Relaxed point defects in RuBiS (Pc)

Each is one defect in a periodic cell, named by the atoms that it adds and removes. Nearby atoms may have rearranged, and its site needn't be the most stable one. Unless it was free, the lattice is the bulk crystal's, which may come from another functional.

One S vacancy (Bi24Ru24S23, charge -3, atomic moments summing to 0.9 μB), loosely relaxed in r2SCAN:
71
Lattice="1.3054 0 11.7683 8.858 -6.3378 -5.9493 8.858 6.3378 -5.9493" pbc="T T T"
Ru 15.648 1.367 -10.249
S 14.55 -0.718 -9.656
Ru 14.416 -1.346 -7.245
S 16.636 -0.635 -7.011
S 13.265 0.734 -6.706
Bi 10.809 -3.948 -5.178
Bi 10.774 2.406 -5.203
Bi 13.787 -2.454 -4.887
Bi 7.452 -2.412 -4.888
Bi 7.449 3.931 -4.901
Ru 9.88 -1.343 -4.78
Ru 16.199 -1.337 -4.822
Ru 9.875 5 -4.795
Ru 6.833 1.386 -4.282
Ru 13.173 1.363 -4.326
S 15.386 0.703 -4.077
S 9.051 -5.621 -3.983
S 9.042 0.698 -4.02
S 5.697 -0.709 -3.729
S 12.045 -0.737 -3.739
Bi 9.587 -2.429 -2.242
Bi 9.554 4.008 -2.227
Bi 6.145 -3.899 -1.963
Bi 12.525 2.435 -1.989
Ru 14.96 1.35 -1.893
Bi 6.193 2.446 -1.942
Ru 8.495 -4.934 -1.833
Ru 8.633 1.355 -1.835
Ru 11.898 -1.285 -1.351
Ru 5.575 -1.323 -1.339
S 7.801 -0.702 -1.095
S 14.12 -0.681 -1.12
S 4.452 0.748 -0.778
S 10.78 0.701 -0.814
S 17.107 0.736 -0.836
Bi 14.597 2.408 0.644
Bi 8.302 -3.946 0.671
Bi 8.277 2.415 0.695
Bi 11.288 -2.474 0.925
Bi 11.274 3.967 0.895
Bi 4.968 -2.445 0.973
Ru 7.37 -1.34 1.107
Ru 13.695 -1.339 1.077
Ru 4.329 1.344 1.644
Ru 10.666 1.373 1.561
Ru 10.573 -4.928 1.703
S 12.866 0.705 1.834
S 6.539 0.707 1.872
S 3.222 -0.765 2.147
S 9.546 -0.735 2.147
S 9.517 5.66 2.136
Bi 7.053 -2.4 3.629
Bi 13.355 -2.387 3.608
Bi 13.339 3.978 3.592
Bi 6.974 3.933 3.652
Bi 10.007 2.451 3.892
Bi 10.014 -3.887 3.966
Ru 6.103 1.342 4.049
Ru 12.424 1.361 4.012
Bi 3.33 1.708 4.164
Ru 3.193 -1.334 4.492
Ru 9.383 5.001 4.524
Ru 9.408 -1.328 4.56
S 5.365 -0.72 4.808
S 11.616 -0.683 4.787
S 8.264 0.759 5.094
Bi 5.721 2.405 6.555
Ru 4.848 -1.334 7.002
S 3.948 0.728 7.739
Ru 3.585 1.369 10.004
S 2.745 -0.672 10.735

One interstitial Bi atom (Bi25Ru24S24, charge +1), loosely relaxed in r2SCAN:
73
Lattice="1.3054 0 11.7683 8.858 -6.3378 -5.9493 8.858 6.3378 -5.9493" pbc="T T T"
Ru 15.688 1.276 -10.231
S 14.572 -0.805 -9.675
Ru 14.407 -1.387 -7.287
S 16.617 -0.739 -7.054
S 13.286 0.673 -6.74
Bi 10.766 -4.015 -5.22
Bi 10.75 2.338 -5.212
Bi 13.78 -2.506 -4.988
Bi 7.414 -2.488 -4.914
Bi 7.441 3.835 -4.887
Ru 9.856 -1.417 -4.789
Ru 16.156 -1.362 -4.847
Ru 9.857 4.944 -4.833
Ru 13.159 1.28 -4.385
Ru 6.778 1.283 -4.317
S 9.033 -5.706 -4.05
S 15.339 0.66 -4.105
S 9 0.638 -4.046
S 5.66 -0.777 -3.769
S 12.055 -0.827 -3.802
Bi 9.522 -2.493 -2.301
Bi 9.497 3.918 -2.288
Bi 12.644 2.578 -2.175
Bi 12.574 -4.021 -2.075
Bi 6.149 -3.963 -1.985
Bi 6.078 2.381 -1.981
Ru 8.584 -5.039 -1.865
Ru 14.975 1.303 -1.907
Ru 8.449 1.357 -1.912
Ru 12.038 -1.554 -1.431
Ru 5.534 -1.405 -1.393
S 14.179 -0.761 -1.13
S 7.738 -0.736 -1.144
Bi 10.66 0.513 -0.942
S 4.395 0.657 -0.823
S 17.095 0.705 -0.817
S 11.763 2.433 0.435
Bi 8.225 -3.98 0.65
Bi 14.592 2.314 0.644
Bi 8.311 2.349 0.719
Bi 4.915 -2.489 0.904
Bi 11.309 -2.547 0.933
Bi 10.995 4.778 0.927
Ru 13.737 -1.484 1.06
Ru 7.345 -1.404 1.067
Ru 4.325 1.266 1.547
Ru 10.622 -5.011 1.578
S 6.546 0.636 1.821
Ru 10.676 1.078 1.773
S 12.911 0.435 1.966
S 3.178 -0.767 2.055
S 9.471 -0.889 2.161
S 9.15 5.791 2.38
Bi 13.304 3.877 3.526
Bi 13.336 -2.466 3.615
Bi 7.014 -2.444 3.605
Bi 6.993 3.878 3.636
Bi 10.007 -3.954 3.945
Bi 10.02 2.409 3.912
Ru 6.127 1.251 4.003
Ru 12.44 1.243 4.064
Ru 3.071 -1.275 4.411
Ru 9.382 -1.417 4.529
Ru 9.354 4.96 4.561
S 11.605 -0.776 4.81
S 5.289 -0.738 4.768
S 8.262 0.68 5.08
S 1.892 0.78 5.052
Bi 5.765 2.323 6.533
Ru 4.825 -1.362 6.957
S 4.02 0.693 7.765
Ru 3.552 1.277 9.939
S 2.731 -0.761 10.695

One interstitial Bi atom (Bi25Ru24S24, charge +3), loosely relaxed in r2SCAN:
73
Lattice="1.3054 0 11.7683 8.858 -6.3378 -5.9493 8.858 6.3378 -5.9493" pbc="T T T"
Ru 15.716 1.326 -10.233
S 14.582 -0.736 -9.67
Ru 14.505 -1.364 -7.311
S 16.693 -0.729 -7.022
S 13.368 0.766 -6.724
Bi 10.897 2.496 -5.255
Bi 10.826 -3.959 -5.175
Bi 7.403 -2.439 -4.926
Bi 7.441 3.94 -4.919
Ru 16.322 -1.356 -4.839
Ru 9.809 -1.267 -4.775
Ru 9.907 4.997 -4.812
Ru 6.762 1.36 -4.364
Ru 13.345 1.492 -4.371
S 8.908 0.873 -4.341
Bi 12.484 -0.891 -4.069
S 15.488 0.703 -4.069
S 9.057 -5.678 -4.039
S 5.689 -0.737 -3.748
S 10.44 -0.23 -2.746
Bi 9.56 3.937 -2.286
Bi 9.448 -2.582 -2.193
Bi 6.211 -3.93 -1.963
Bi 12.535 -3.937 -2.03
Ru 8.652 1.308 -1.985
Bi 6.214 2.404 -2.047
Bi 12.628 2.477 -1.995
Ru 15.007 1.345 -1.897
Ru 8.648 -5.09 -1.847
Ru 5.622 -1.341 -1.357
Ru 11.91 -1.334 -1.284
S 7.819 -0.711 -1.106
S 14.162 -0.697 -1.092
S 17.154 0.727 -0.85
S 4.469 0.686 -0.813
S 11.019 0.818 -0.518
Bi 8.324 -3.973 0.721
Bi 8.409 2.303 0.662
Bi 14.63 2.384 0.659
Bi 5.364 3.476 0.805
Bi 4.997 -2.334 0.988
Bi 11.308 3.927 1.001
Bi 11.321 -2.451 1.057
Ru 7.45 -1.345 1.098
Ru 13.735 -1.344 1.104
Ru 10.696 -5.011 1.603
Ru 4.364 1.254 1.603
Ru 10.759 1.363 1.695
S 6.598 0.632 1.891
S 12.952 0.689 1.902
S 3.191 -0.746 2.2
S 9.588 -0.741 2.185
S 9.574 5.599 2.17
Bi 7.052 -2.398 3.642
Bi 13.392 -2.397 3.648
Bi 13.386 3.953 3.593
Bi 7.047 3.942 3.657
Bi 10.039 -3.926 3.94
Ru 6.105 1.324 4.032
Bi 10.027 2.439 3.963
Ru 12.477 1.354 4.06
Ru 9.413 -1.348 4.546
Ru 9.43 5.004 4.544
Ru 3.078 -1.362 4.587
S 5.292 -0.705 4.819
S 11.624 -0.684 4.791
S 8.231 0.725 5.041
S 1.95 0.695 5.159
Bi 5.702 2.404 6.564
Ru 4.875 -1.342 7.006
S 4.039 0.682 7.792
Ru 3.619 1.341 9.974
S 2.789 -0.695 10.717

One interstitial Bi atom (Bi25Ru24S24, charge +5), loosely relaxed in r2SCAN:
73
Lattice="1.3054 0 11.7683 8.858 -6.3378 -5.9493 8.858 6.3378 -5.9493" pbc="T T T"
Ru 15.636 1.35 -10.277
S 14.522 -0.726 -9.721
Ru 14.393 -1.338 -7.338
S 16.579 -0.728 -7.089
S 13.271 0.735 -6.767
Bi 10.765 -3.751 -5.514
Bi 10.78 2.378 -5.251
Bi 13.761 -2.381 -5.017
Bi 7.433 -2.401 -4.926
Ru 16.207 -1.318 -4.889
Bi 7.409 3.896 -4.932
Ru 9.834 4.947 -4.861
Ru 9.882 -1.293 -4.839
Ru 13.172 1.352 -4.368
Ru 6.832 1.327 -4.298
S 8.87 -5.771 -4.184
S 9.033 0.721 -4.06
S 15.384 0.717 -4.112
S 12.01 -0.657 -3.806
S 5.693 -0.732 -3.741
Bi 11.024 -4.928 -2.792
Bi 9.494 3.927 -2.311
Bi 9.492 -2.234 -2.244
Bi 6.133 -3.905 -2.004
Bi 6.164 2.427 -1.966
Bi 12.511 2.425 -2.028
Ru 8.535 -5.074 -1.89
Bi 13.176 -3.335 -1.899
Ru 8.6 1.332 -1.872
Ru 14.965 1.39 -1.933
Ru 5.565 -1.318 -1.356
Ru 11.903 -1.186 -1.38
S 7.723 -0.623 -1.073
S 14.16 -0.562 -1.112
S 17.103 0.747 -0.887
S 4.416 0.744 -0.802
S 10.737 0.796 -0.82
Bi 14.579 2.424 0.613
Bi 8.255 -3.931 0.657
Bi 8.259 2.413 0.682
Bi 5.009 -2.491 0.927
Bi 11.244 -2.399 0.915
Ru 13.689 -1.305 1.027
Bi 11.297 3.881 1.002
Ru 7.364 -1.295 1.081
Ru 10.645 -5.011 1.585
Ru 4.355 1.399 1.556
Ru 10.64 1.35 1.557
S 12.856 0.71 1.796
S 6.541 0.712 1.856
S 3.146 -0.926 2.13
S 9.514 -0.718 2.113
S 9.525 5.591 2.16
Bi 13.317 -2.347 3.532
Bi 7.01 -2.363 3.621
Bi 13.347 3.947 3.584
Bi 7.121 4.077 3.579
Bi 9.949 -3.91 3.867
Bi 10.003 2.403 3.907
Ru 6.169 1.293 4.047
Ru 12.437 1.344 3.97
Ru 9.389 -1.324 4.51
Ru 9.431 4.982 4.521
Ru 3.058 -1.376 4.596
S 11.593 -0.659 4.734
S 5.277 -0.708 4.816
S 8.28 0.716 5.093
S 1.708 0.396 5.442
Bi 5.748 2.367 6.695
Ru 4.841 -1.335 6.988
S 3.995 0.67 7.757
Ru 3.563 1.328 9.907
S 2.768 -0.71 10.682

One interstitial Bi atom (Bi25Ru24S24, charge -1), relaxed in r2SCAN:
73
Lattice="1.3054 0 11.7683 8.858 -6.3378 -5.9493 8.858 6.3378 -5.9493" pbc="T T T"
Ru 15.718 1.275 -10.216
S 14.578 -0.828 -9.677
Ru 14.394 -1.413 -7.3
S 16.611 -0.741 -7.077
S 13.293 0.659 -6.743
Bi 10.78 -4.02 -5.228
Bi 10.771 2.322 -5.201
Bi 13.789 -2.508 -4.992
Bi 7.433 -2.488 -4.915
Ru 16.165 -1.363 -4.86
Bi 7.439 3.806 -4.875
Ru 9.868 -1.425 -4.807
Ru 9.867 4.92 -4.821
Ru 13.194 1.287 -4.403
Ru 6.76 1.269 -4.324
S 9.054 -5.716 -4.051
S 15.346 0.665 -4.123
S 9.004 0.623 -4.047
S 5.643 -0.815 -3.788
S 12.06 -0.813 -3.805
S 17.829 -0.34 -3.407
Bi 9.537 -2.468 -2.297
Bi 9.507 3.882 -2.297
Bi 12.611 -4.015 -2.098
Bi 12.567 2.492 -2.118
Bi 6.153 -3.971 -1.975
Bi 6.09 2.367 -1.986
Ru 8.588 -5.021 -1.88
Ru 8.447 1.321 -1.915
Ru 14.973 1.306 -1.916
Ru 12.036 -1.573 -1.456
Ru 5.533 -1.422 -1.393
S 14.167 -0.772 -1.154
S 7.739 -0.746 -1.155
Bi 10.732 0.582 -0.872
S 4.396 0.645 -0.833
S 17.112 0.692 -0.767
Bi 8.238 -3.964 0.637
Bi 14.664 2.24 0.624
Bi 8.335 2.326 0.714
S 11.963 2.821 0.677
Bi 10.583 4.9 0.735
Bi 4.927 -2.498 0.924
Bi 11.297 -2.519 0.91
Ru 13.729 -1.499 1.046
Ru 7.355 -1.399 1.056
Ru 4.334 1.254 1.535
Ru 10.641 -4.984 1.559
S 6.55 0.623 1.828
Ru 10.751 1.187 1.753
S 12.937 0.465 1.928
S 3.174 -0.783 2.045
S 9.529 -0.823 2.145
Bi 7.021 -2.459 3.597
Bi 13.332 -2.479 3.593
Bi 7.006 3.862 3.633
Bi 13.287 3.869 3.577
Bi 10.009 -3.957 3.934
Bi 10.041 2.425 3.923
Ru 6.137 1.222 4.024
Ru 12.455 1.251 4.077
Ru 3.138 -1.278 4.337
Ru 9.394 -1.419 4.519
Ru 9.347 4.941 4.612
S 5.286 -0.797 4.78
S 11.613 -0.772 4.789
S 1.911 0.815 5.003
S 8.281 0.672 5.07
Bi 5.732 2.264 6.55
Ru 4.647 -1.551 6.996
S 3.965 0.583 7.761
Ru 3.544 1.263 9.932
S 2.713 -0.766 10.706

One interstitial Bi atom (Bi25Ru24S24, charge -3), relaxed in r2SCAN:
73
Lattice="1.3054 0 11.7683 8.858 -6.3378 -5.9493 8.858 6.3378 -5.9493" pbc="T T T"
Ru 15.637 1.388 -10.199
S 14.516 -0.703 -9.588
Ru 14.422 -1.279 -7.267
S 16.622 -0.635 -7.061
S 10.294 -0.391 -6.87
S 13.298 0.801 -6.731
Bi 10.717 -3.898 -5.338
Bi 10.751 2.464 -5.223
Bi 7.471 -2.425 -4.963
Bi 13.723 -2.383 -4.985
Ru 16.168 -1.321 -4.87
Bi 7.418 3.967 -4.894
Ru 9.831 5.039 -4.833
Ru 9.87 -1.26 -4.734
Ru 13.121 1.399 -4.361
Ru 6.792 1.448 -4.289
S 9 -5.584 -4.073
S 15.34 0.727 -4.104
S 9.012 0.77 -4.019
S 5.704 -0.691 -3.759
S 12.019 -0.68 -3.791
Bi 9.494 -2.347 -2.27
Bi 9.498 4.016 -2.283
Bi 12.485 -3.847 -2.089
Bi 6.14 2.478 -1.95
Bi 12.512 2.497 -2.046
Ru 8.592 -4.938 -1.879
Bi 6.178 -3.842 -1.948
Ru 8.586 1.428 -1.854
Ru 14.883 1.36 -1.918
Ru 11.903 -1.295 -1.452
Ru 5.517 -1.307 -1.379
S 14.062 -0.679 -1.171
S 7.743 -0.642 -1.112
S 10.781 0.805 -0.865
S 4.402 0.75 -0.811
S 16.561 0.33 -0.51
Bi 14.601 2.461 0.612
Bi 8.254 -3.918 0.687
Bi 8.259 2.479 0.653
Bi 11.284 -2.513 0.86
Bi 4.825 -2.395 0.949
Bi 11.319 4.038 0.853
Ru 7.178 -1.352 1.031
Ru 13.684 -1.316 1.045
Ru 10.706 -5.082 1.42
Ru 10.769 1.592 1.477
Ru 4.268 1.405 1.553
S 6.47 0.729 1.809
S 12.887 0.758 1.795
Bi 9.439 -0.543 2.037
S 9.49 5.557 2.038
S 3.132 -0.663 2.109
Bi 13.372 4.005 3.507
Bi 13.322 -2.346 3.571
Bi 6.959 3.977 3.588
S 10.593 -2.559 3.663
Bi 7.079 -2.349 3.651
Bi 9.67 -4.818 3.868
Bi 10.022 2.537 3.851
Ru 6.064 1.42 4.012
Ru 12.463 1.499 3.981
Ru 3.051 -1.272 4.473
Ru 9.383 4.981 4.505
Ru 9.367 -1.01 4.682
S 5.279 -0.644 4.734
S 1.898 0.772 4.997
S 8.173 0.918 5.13
Bi 5.715 2.457 6.558
Ru 4.873 -1.263 6.926
S 4.023 0.715 7.709
Ru 3.591 1.256 9.888
S 2.76 -0.733 10.686

One interstitial Bi atom (Bi25Ru24S24, charge +2, atomic moments summing to 0.9 μB), loosely relaxed in r2SCAN:
73
Lattice="1.3054 0 11.7683 8.858 -6.3378 -5.9493 8.858 6.3378 -5.9493" pbc="T T T"
Ru 15.717 1.328 -10.227
S 14.581 -0.734 -9.676
Ru 14.506 -1.359 -7.316
S 16.703 -0.738 -7.035
S 13.37 0.761 -6.726
Bi 10.825 -3.956 -5.178
Bi 10.899 2.485 -5.246
Bi 14.201 -2.835 -5.134
Bi 7.416 -2.435 -4.91
Bi 7.443 3.938 -4.914
Ru 16.336 -1.363 -4.847
Ru 9.813 -1.284 -4.786
Ru 9.903 4.997 -4.81
Ru 6.756 1.36 -4.366
Ru 13.349 1.484 -4.376
S 8.902 0.854 -4.337
S 15.494 0.697 -4.071
S 9.063 -5.67 -4.037
Bi 12.465 -0.89 -4.049
S 5.686 -0.736 -3.75
S 10.413 -0.197 -2.72
Bi 9.564 3.921 -2.289
Bi 9.464 -2.573 -2.198
Bi 6.214 -3.926 -1.957
Bi 12.536 -3.937 -2.031
Ru 8.607 1.309 -1.986
Bi 6.199 2.412 -2.043
Bi 12.632 2.465 -1.998
Ru 15.023 1.349 -1.894
Ru 8.64 -5.083 -1.841
Ru 5.613 -1.343 -1.354
Ru 11.922 -1.352 -1.266
S 7.81 -0.708 -1.112
S 14.167 -0.692 -1.105
S 4.467 0.688 -0.813
S 17.157 0.735 -0.845
S 11.052 0.788 -0.504
Bi 8.32 -3.972 0.716
Bi 8.409 2.304 0.65
Bi 14.633 2.385 0.658
Bi 11.308 -2.455 1.049
Bi 5.003 -2.339 0.993
Bi 11.309 3.921 0.996
Ru 13.729 -1.352 1.102
Ru 7.448 -1.342 1.096
Ru 10.691 -5.012 1.608
Ru 4.364 1.262 1.601
Ru 10.759 1.361 1.696
S 6.601 0.639 1.883
S 12.955 0.686 1.903
S 3.193 -0.746 2.2
S 9.589 -0.741 2.193
S 9.579 5.594 2.171
Bi 7.06 -2.397 3.635
Bi 13.388 -2.39 3.646
Bi 7.045 3.947 3.648
Bi 13.386 3.957 3.593
Bi 10.042 -3.923 3.944
Ru 6.109 1.325 4.026
Bi 10.029 2.443 3.963
Ru 12.481 1.367 4.053
Ru 9.428 5.004 4.547
Ru 3.079 -1.367 4.585
Ru 9.415 -1.351 4.552
S 5.296 -0.709 4.812
S 11.634 -0.675 4.792
S 8.232 0.725 5.042
S 1.948 0.698 5.157
Bi 5.702 2.405 6.554
Ru 4.873 -1.342 7.002
S 4.038 0.684 7.787
Ru 3.617 1.34 9.972
S 2.789 -0.694 10.72

One interstitial Bi atom (Bi25Ru24S24, charge -2, atomic moments summing to 0.9 μB), loosely relaxed in r2SCAN:
73
Lattice="1.3054 0 11.7683 8.858 -6.3378 -5.9493 8.858 6.3378 -5.9493" pbc="T T T"
Ru 15.639 1.385 -10.192
S 14.518 -0.705 -9.588
Ru 14.423 -1.275 -7.264
S 16.627 -0.637 -7.058
S 10.324 -0.417 -6.872
S 13.299 0.807 -6.73
Bi 10.718 -3.885 -5.319
Bi 10.756 2.466 -5.217
Bi 7.464 -2.431 -4.956
Bi 13.729 -2.383 -4.983
Ru 16.175 -1.316 -4.867
Bi 7.42 3.964 -4.89
Ru 9.83 5.046 -4.835
Ru 9.868 -1.256 -4.744
Ru 13.124 1.395 -4.36
Ru 6.797 1.437 -4.288
S 9.004 -5.582 -4.07
S 15.342 0.731 -4.104
S 9.018 0.772 -4.016
S 12.018 -0.677 -3.796
S 5.704 -0.693 -3.749
Bi 9.493 -2.348 -2.273
Bi 9.499 4.016 -2.282
Bi 12.49 -3.85 -2.088
Bi 6.139 2.483 -1.952
Bi 12.509 2.496 -2.048
Ru 8.592 -4.941 -1.878
Bi 6.176 -3.834 -1.944
Ru 8.583 1.423 -1.85
Ru 14.881 1.361 -1.918
Ru 11.899 -1.293 -1.455
Ru 5.514 -1.295 -1.373
S 14.065 -0.677 -1.172
S 7.741 -0.648 -1.114
S 10.78 0.806 -0.863
S 4.39 0.771 -0.813
S 16.561 0.327 -0.508
Bi 14.599 2.456 0.619
Bi 8.252 -3.916 0.685
Bi 8.257 2.484 0.651
Bi 11.305 -2.531 0.817
Bi 11.317 4.017 0.859
Bi 4.829 -2.391 0.956
Ru 7.186 -1.353 1.036
Ru 13.688 -1.317 1.04
Ru 10.707 -5.081 1.426
Ru 10.762 1.562 1.494
Ru 4.265 1.406 1.554
S 6.468 0.728 1.81
S 12.893 0.753 1.801
Bi 9.434 -0.561 2.009
S 9.498 5.557 2.045
S 3.13 -0.668 2.114
S 10.57 -2.526 3.535
Bi 13.367 4.016 3.52
Bi 13.33 -2.327 3.576
Bi 6.959 3.971 3.586
Bi 7.075 -2.354 3.66
Bi 9.624 -4.805 3.87
Bi 10.027 2.532 3.864
Ru 6.066 1.409 4.013
Ru 12.465 1.496 3.985
Ru 3.053 -1.272 4.481
Ru 9.38 4.99 4.504
Ru 9.395 -1.046 4.685
S 5.281 -0.651 4.744
S 1.898 0.77 4.997
S 8.184 0.895 5.124
Bi 5.724 2.452 6.558
Ru 4.872 -1.265 6.941
S 4.024 0.719 7.719
Ru 3.54 1.313 9.888
S 2.749 -0.706 10.688

One interstitial Ru atom (Bi24Ru25S24, charge +2), relaxed in r2SCAN:
73
Lattice="1.3054 0 11.7683 8.858 -6.3378 -5.9493 8.858 6.3378 -5.9493" pbc="T T T"
Ru 15.686 1.34 -10.227
S 14.58 -0.733 -9.665
Ru 14.438 -1.367 -7.308
S 16.647 -0.696 -7.055
S 13.291 0.713 -6.701
Bi 10.792 -3.968 -5.212
Bi 10.756 2.417 -5.226
Bi 13.899 -2.647 -5.06
Bi 7.458 -2.439 -4.905
Ru 16.232 -1.331 -4.884
Bi 7.437 3.904 -4.919
Ru 9.907 -1.348 -4.801
Ru 9.871 4.997 -4.797
Ru 6.83 1.333 -4.305
Ru 13.146 1.357 -4.302
S 15.407 0.739 -4.104
S 9.04 -5.655 -4.028
S 9.024 0.696 -4.04
S 5.706 -0.746 -3.728
S 11.836 -0.586 -3.687
Ru 13.996 -0.885 -3.081
Bi 9.492 -2.404 -2.26
Bi 9.508 3.953 -2.262
Bi 12.562 -3.875 -2.051
Bi 6.183 2.411 -1.997
Bi 12.513 2.495 -1.978
Ru 8.618 -5.008 -1.856
Bi 6.186 -3.931 -1.931
Ru 8.613 1.338 -1.853
Ru 14.942 1.365 -1.88
Ru 11.839 -1.232 -1.367
Ru 5.576 -1.36 -1.338
S 7.787 -0.699 -1.091
S 13.967 -0.459 -0.916
S 17.125 0.728 -0.855
S 4.432 0.698 -0.803
S 10.738 0.786 -0.781
Bi 8.313 -3.913 0.666
Bi 8.269 2.362 0.697
Bi 14.626 2.43 0.698
Bi 4.914 -2.417 0.991
Bi 11.287 -2.431 0.965
Bi 11.253 3.933 0.971
Ru 7.374 -1.377 1.096
Ru 13.739 -1.327 1.079
Ru 10.666 -4.987 1.574
Ru 4.328 1.268 1.593
Ru 10.674 1.352 1.586
S 6.54 0.628 1.864
S 12.883 0.712 1.877
S 9.543 -0.741 2.139
S 3.166 -0.751 2.189
S 9.517 5.616 2.152
Bi 13.342 -2.415 3.622
Bi 7.097 3.784 3.596
Bi 13.345 3.945 3.609
Bi 7.013 -2.369 3.656
Bi 10.008 -3.92 3.906
Bi 10.028 2.415 3.921
Ru 6.12 1.285 4.036
Ru 12.445 1.331 4.035
Ru 9.405 -1.358 4.538
Ru 9.403 4.994 4.532
Ru 3.048 -1.336 4.582
S 5.256 -0.701 4.828
S 11.622 -0.703 4.776
S 8.268 0.71 5.083
S 1.92 0.751 5.125
Bi 5.739 2.37 6.588
Ru 4.838 -1.341 7.015
S 4.007 0.681 7.786
Ru 3.578 1.325 9.959
S 2.752 -0.701 10.725

One interstitial Ru atom (Bi24Ru25S24, charge +4), loosely relaxed in r2SCAN:
73
Lattice="1.3054 0 11.7683 8.858 -6.3378 -5.9493 8.858 6.3378 -5.9493" pbc="T T T"
Ru 15.687 1.331 -10.22
S 14.58 -0.732 -9.654
Ru 14.442 -1.357 -7.308
S 16.652 -0.698 -7.044
S 13.287 0.703 -6.698
Bi 10.783 -3.971 -5.213
Bi 10.755 2.414 -5.222
Bi 13.905 -2.645 -5.081
Bi 7.445 -2.432 -4.907
Ru 16.222 -1.313 -4.87
Bi 7.44 3.907 -4.909
Ru 9.899 -1.351 -4.807
Ru 9.874 5 -4.798
Ru 6.832 1.321 -4.311
Ru 13.152 1.328 -4.302
S 15.413 0.746 -4.112
S 9.043 -5.658 -4.026
S 9.021 0.693 -4.039
S 5.696 -0.742 -3.728
S 11.811 -0.6 -3.706
Ru 13.958 -0.896 -3.046
Bi 9.489 -2.402 -2.261
Bi 9.515 3.956 -2.259
Bi 12.556 -3.886 -2.054
Bi 6.178 2.4 -2.002
Bi 12.521 2.491 -1.977
Ru 8.618 -5.012 -1.858
Bi 6.18 -3.935 -1.93
Ru 8.613 1.337 -1.852
Ru 14.965 1.338 -1.887
Ru 11.845 -1.188 -1.395
Ru 5.572 -1.351 -1.342
S 7.785 -0.694 -1.097
S 14.015 -0.481 -0.885
S 17.131 0.725 -0.852
S 4.428 0.693 -0.806
S 10.731 0.786 -0.781
Bi 8.321 -3.902 0.656
Bi 8.274 2.372 0.697
Bi 14.628 2.427 0.702
Bi 4.91 -2.42 0.985
Bi 11.292 -2.414 0.96
Bi 11.263 3.939 0.97
Ru 7.376 -1.368 1.089
Ru 13.751 -1.32 1.096
Ru 10.664 -4.994 1.563
Ru 4.328 1.266 1.586
Ru 10.676 1.348 1.58
S 6.529 0.625 1.864
S 12.883 0.718 1.883
S 9.541 -0.73 2.133
S 3.163 -0.748 2.181
S 9.521 5.624 2.152
Bi 13.337 -2.416 3.633
Bi 7.11 3.799 3.621
Bi 13.34 3.947 3.613
Bi 7.021 -2.372 3.652
Bi 10.012 -3.92 3.904
Bi 10.035 2.409 3.919
Ru 6.124 1.278 4.023
Ru 12.446 1.323 4.039
Ru 9.399 -1.347 4.533
Ru 9.4 4.989 4.531
Ru 3.06 -1.29 4.58
S 5.272 -0.704 4.836
S 11.61 -0.7 4.777
S 1.896 0.732 5.133
S 8.259 0.709 5.08
Bi 5.734 2.367 6.591
Ru 4.849 -1.333 7.014
S 3.997 0.673 7.79
Ru 3.581 1.316 9.953
S 2.751 -0.702 10.728

One interstitial Ru atom (Bi24Ru25S24, charge -2), loosely relaxed in r2SCAN:
73
Lattice="1.3054 0 11.7683 8.858 -6.3378 -5.9493 8.858 6.3378 -5.9493" pbc="T T T"
Ru 15.681 1.344 -10.237
S 14.502 -0.732 -9.708
Ru 14.257 -1.371 -7.262
S 16.435 -0.702 -7.243
S 13.242 0.697 -6.711
Bi 10.787 -3.958 -5.21
Bi 10.794 2.381 -5.218
Bi 7.449 -2.438 -4.887
Bi 13.788 -2.431 -4.929
Ru 9.866 -1.355 -4.805
Bi 7.449 3.917 -4.843
Ru 9.908 4.979 -4.783
Ru 16.195 -1.382 -4.679
Ru 6.834 1.348 -4.257
Ru 13.176 1.328 -4.324
S 9.052 -5.657 -4.026
S 9.041 0.679 -4.028
S 15.377 0.657 -4.038
S 12.024 -0.748 -3.762
S 5.716 -0.742 -3.701
Bi 9.518 -2.405 -2.256
Bi 9.598 3.833 -2.302
Bi 12.617 -3.843 -2.032
Bi 12.517 2.403 -2
Ru 8.562 -4.977 -1.86
Bi 6.149 -3.931 -1.948
Ru 14.945 1.337 -1.878
Bi 6.157 2.412 -1.928
Ru 8.601 1.308 -1.834
Ru 11.91 -1.37 -1.372
Ru 5.559 -1.379 -1.311
S 7.773 -0.717 -1.075
S 14.119 -0.7 -1.121
S 4.424 0.707 -0.762
S 10.757 0.685 -0.797
S 17.106 0.706 -0.835
Ru 9.531 5.507 -0.248
Bi 8.241 -3.968 0.697
Bi 8.272 2.391 0.711
Bi 14.605 2.378 0.661
Bi 11.244 -2.448 0.947
Bi 11.307 3.817 0.909
Bi 4.933 -2.45 1.017
Ru 13.666 -1.363 1.049
Ru 7.358 -1.37 1.112
Ru 10.655 -5.006 1.564
Ru 4.316 1.334 1.621
Ru 10.649 1.317 1.596
S 12.862 0.67 1.837
S 6.534 0.676 1.883
S 9.515 -0.754 2.153
S 3.2 -0.745 2.18
S 9.492 5.534 2.219
Bi 13.29 -2.428 3.57
Bi 13.331 3.935 3.617
Bi 7.021 -2.418 3.652
Bi 7.018 3.933 3.715
Bi 9.986 -3.942 3.907
Bi 9.999 2.416 3.926
Ru 12.418 1.323 4.017
Ru 6.132 1.325 4.076
Ru 9.396 -1.387 4.546
Ru 3.199 -1.33 4.521
Ru 9.368 4.986 4.615
S 5.349 -0.724 4.85
S 11.599 -0.72 4.775
S 8.273 0.712 5.117
S 2.042 0.779 5.113
Bi 5.74 2.366 6.615
Ru 4.872 -1.372 7.078
S 4.008 0.646 7.79
Ru 3.554 1.326 9.956
S 2.737 -0.708 10.746
